Relaxed surfaces of Rb2Ni6Co3In6Sn5 (R3m)

Miller indices refer to the conventional cell with roughly a = 5.2 Å, c = 62.1 Å. A slab's termination, or an adsorbate's site, needn't be the most stable one. Unless it was free, the lattice is the bulk crystal's, which may come from another functional.

A (0001) slab (6 Co, 12 In, 12 Ni, 4 Rb and 10 Sn atoms, net moment 10.2 μB), relaxed in r2SCAN+rVV10 with the first 34 atoms held:
44
Lattice="5.1346 0 0 0 8.8935 0 0 0 37.4106" pbc="T T F"
In 0 0 12.767
Ni 2.567 0.034 12.767
Ni 1.313 2.206 12.767
Ni 3.822 2.206 12.767
In 2.567 4.447 12.767
Ni 0 4.481 12.767
Ni 1.254 6.653 12.767
Ni 3.88 6.653 12.767
Sn 0 2.964 14.88
Sn 2.567 7.411 14.88
Sn 2.567 1.482 15.029
Sn 0 5.929 15.029
Rb 0 0 17.585
Rb 2.567 4.447 17.585
In 2.567 1.482 20.208
In 0 2.964 20.192
In 0 5.929 20.208
In 2.567 7.411 20.192
In 0 0 22.082
In 2.567 4.447 22.082
Ni 2.567 0.01 22.445
Ni 1.292 2.218 22.445
Ni 3.842 2.218 22.445
Ni 0 4.457 22.445
Ni 1.275 6.665 22.445
Ni 3.86 6.665 22.445
Co 1.288 0.743 24.498
Co 3.847 0.743 24.498
Co 2.567 2.96 24.498
Co 1.28 5.19 24.498
Co 3.855 5.19 24.498
Co 0 7.407 24.498
Sn 0 2.964 24.65
Sn 2.567 7.411 24.65
Rb 0 8.892 8.316
Sn 2.567 1.508 10.508
Sn 0 5.905 10.495
Sn 0 2.984 10.656
Sn 2.567 7.391 10.666
In 2.567 1.453 26.85
In 2.567 4.469 26.853
In 0 5.953 26.855
In 0 8.874 26.858
Rb 0 2.967 29.138

A (1 0 -1 10) slab (9 Co, 18 In, 18 Ni, 6 Rb and 15 Sn atoms, net moment 13.8 μB), relaxed in r2SCAN+rVV10 with the first 25 atoms held:
66
Lattice="5.1346 0 0 0 26.123 0 0 0 28.839" pbc="T T F"
Sn 2.567 8.966 12.261
Rb 0 5.898 12.575
In 2.567 2.914 12.831
Ni 0 12.368 13.475
In 2.567 12.388 13.503
Sn 0 14.968 13.525
Ni 1.275 24.144 13.508
Ni 3.86 24.144 13.508
Co 1.28 0.548 13.558
Co 3.855 0.548 13.558
Sn 0 9.684 13.566
In 2.567 21.865 14.173
Rb 0 18.878 14.431
Sn 2.567 15.932 14.661
Sn 0 1.936 15.305
In 2.567 4.594 15.273
Ni 1.313 13.659 15.348
Ni 3.822 13.659 15.348
Ni 0 25.397 15.327
Co 2.567 1.814 15.395
In 0 22.72 15.384
In 2.567 25.104 15.541
Sn 0 11.489 15.923
Rb 2.567 8.421 16.236
In 0 5.437 16.493
Sn 0 22.717 7.945
In 2.567 25.623 8.09
Co 2.567 22.979 8.436
In 0 0.432 9.196
Sn 2.567 12.303 9.71
In 0 9.761 9.777
Ni 1.312 21.631 9.935
Ni 3.822 21.631 9.935
Ni 2.567 9.859 9.966
Co 1.178 24.14 9.959
Co 3.956 24.14 9.959
In 0 19.436 10.322
Rb 2.567 16.332 10.624
Sn 0 13.343 10.973
In 0 2.107 11.611
Sn 2.567 25.563 11.614
Ni 1.244 11.144 11.711
Ni 3.89 11.144 11.711
In 2.567 20.166 11.702
Ni 2.567 22.92 11.678
Co 0 25.431 11.779
In 0 22.532 11.946
Ni 1.266 0.57 17.15
Ni 3.869 0.57 17.15
Co 1.328 3.157 17.1
Co 3.806 3.157 17.1
In 0 15.019 17.104
Ni 2.567 15.014 17.081
Sn 2.567 17.814 17.052
Sn 2.567 12.456 17.326
In 0 24.426 17.86
Rb 2.567 21.433 18.26
Sn 0 18.573 18.601
Ni 2.567 1.914 18.665
Ni 1.301 16.407 18.761
Ni 3.833 16.407 18.761
In 0 1.95 19.107
In 2.567 25.437 19.071
Sn 2.567 14.457 19.802
Rb 0 11.842 20.019
Sn 0 15.8 20.854

A (0001) slab (3 Co, 6 In, 6 Ni, 2 Rb and 5 Sn atoms, net moment 5.3 μB), relaxed in r2SCAN+rVV10 with the first 13 atoms held:
22
Lattice="5.1346 0 0 -2.5673 4.4467 0 0 0 34.8083" pbc="T T F"
In 0 0 12.767
Ni 2.567 0.034 12.767
Ni 1.313 2.206 12.767
Ni 3.822 2.206 12.767
Sn 0 2.964 14.88
Sn 2.567 1.482 15.029
Rb 0 0 17.585
In 2.567 1.482 20.208
In 0 2.964 20.192
In 0 0 22.082
Ni 2.567 0.01 22.445
Ni 1.292 2.218 22.445
Ni 3.842 2.218 22.445
Rb 0 0 8.251
Sn 2.567 1.482 10.509
Sn 0 2.964 10.666
Co 1.29 0.745 24.492
Co 3.845 0.745 24.492
Co 2.567 2.957 24.492
Sn 0 2.964 24.663
In 0 0 26.864
In 2.567 1.482 26.881

A (0 2 -2 13) slab (15 Co, 30 In, 30 Ni, 10 Rb and 25 Sn atoms, net moment 23.6 μB), relaxed in r2SCAN+rVV10 with the first 50 atoms held:
110
Lattice="5.1346 0 0 -2.5673 46.0073 0 0 0 28.5357" pbc="T T F"
In 0 36.699 12.018
Sn 0 11.368 12.108
Co 2.567 11.227 12.166
Co -1.288 34.228 12.16
Co 1.288 34.228 12.16
Sn 0 19.307 12.269
Rb 2.567 39.658 12.482
Sn 0 1.321 12.745
In 2.567 13.956 12.712
Ni 0 21.935 12.822
In 2.567 21.947 12.854
Sn 0 42.712 12.91
Ni -1.313 44.956 12.87
Ni 1.313 44.956 12.87
In 2.567 29.956 12.989
Rb 2.567 4.237 13.226
Sn 0 24.448 13.491
Ni 1.292 9.571 13.587
Ni 3.842 9.571 13.587
Ni 2.567 32.569 13.573
In 0 7.199 13.688
In 0 32.233 13.711
In 0 14.484 14.097
Co 1.288 12.013 14.239
Co 3.847 12.013 14.239
Co 0 35.019 14.245
Sn 2.567 35.159 14.187
Sn 2.567 43.098 14.349
Rb 2.567 17.442 14.561
Sn 2.567 25.113 14.824
In 0 37.748 14.791
Ni 1.313 22.741 14.949
Ni 3.822 22.741 14.949
In 0 45.738 14.933
Ni 2.567 45.726 14.901
Sn 0 20.496 14.989
In 2.567 7.74 15.068
Rb 0 28.028 15.305
Sn 0 2.232 15.57
Ni 2.567 10.353 15.652
Ni -1.275 33.362 15.666
Ni 1.275 33.362 15.666
In 0 10.017 15.79
In 2.567 30.991 15.767
In 2.567 38.275 16.176
Co 0 12.803 16.324
Sn 2.567 12.944 16.266
Co -1.28 35.804 16.318
Co 1.28 35.804 16.318
Sn 2.567 20.883 16.428
Sn 2.567 9.538 7.818
Co 0 9.661 8.336
In 0 12.289 8.643
In 0 20.261 8.61
Ni 2.567 20.305 8.791
Sn 2.567 22.734 9.151
In 2.567 5.805 9.448
Ni 1.248 8.016 9.507
Ni 3.887 8.016 9.507
In 2.567 12.924 9.933
Sn 0 33.337 9.911
Co 1.383 10.425 10.12
Co 3.751 10.425 10.12
Rb 0 15.935 10.243
Co 2.568 33.431 10.342
Sn 0 23.409 10.628
In 2.563 36.09 10.63
Sn 2.567 18.788 10.726
In 2.567 44.086 10.702
Ni 1.261 21.101 10.819
Ni 3.874 21.101 10.819
In 0 6.132 10.865
Ni 0 44.124 10.872
Rb 2.567 26.455 11.026
Sn 2.567 0.564 11.232
In 0 29.556 11.428
Ni 0 8.809 11.519
Ni -1.315 31.791 11.56
Ni 1.316 31.79 11.559
In 2.567 8.397 11.682
Rb -0.001 41.301 16.759
In 0 15.536 16.931
Ni 2.567 23.495 16.943
Ni 1.277 0.487 16.952
Ni 3.858 0.487 16.952
In 0 23.504 17.006
Sn 2.567 2.661 17.244
Sn 2.567 44.268 17.185
In 0.002 31.661 17.275
Rb 0 5.639 17.489
Ni 0.021 34.24 17.556
Ni 1.305 11.14 17.73
Ni 3.83 11.14 17.73
Sn 2.568 26.148 17.665
In 2.567 8.758 17.86
In 2.592 34.052 17.967
Co 1.224 13.612 18.324
Co 3.91 13.612 18.324
In 2.567 15.877 18.459
Sn 0 45.152 18.665
Rb 0 19.05 18.847
Ni -1.309 24.343 18.976
Ni 1.309 24.343 18.976
In 0 9.423 19.265
Sn 2.568 22.106 19.28
Sn 0 26.491 19.333
Rb 2.569 29.48 19.34
Ni 0 12.028 19.552
In 2.567 11.968 19.979
Sn 0 23.003 20.687
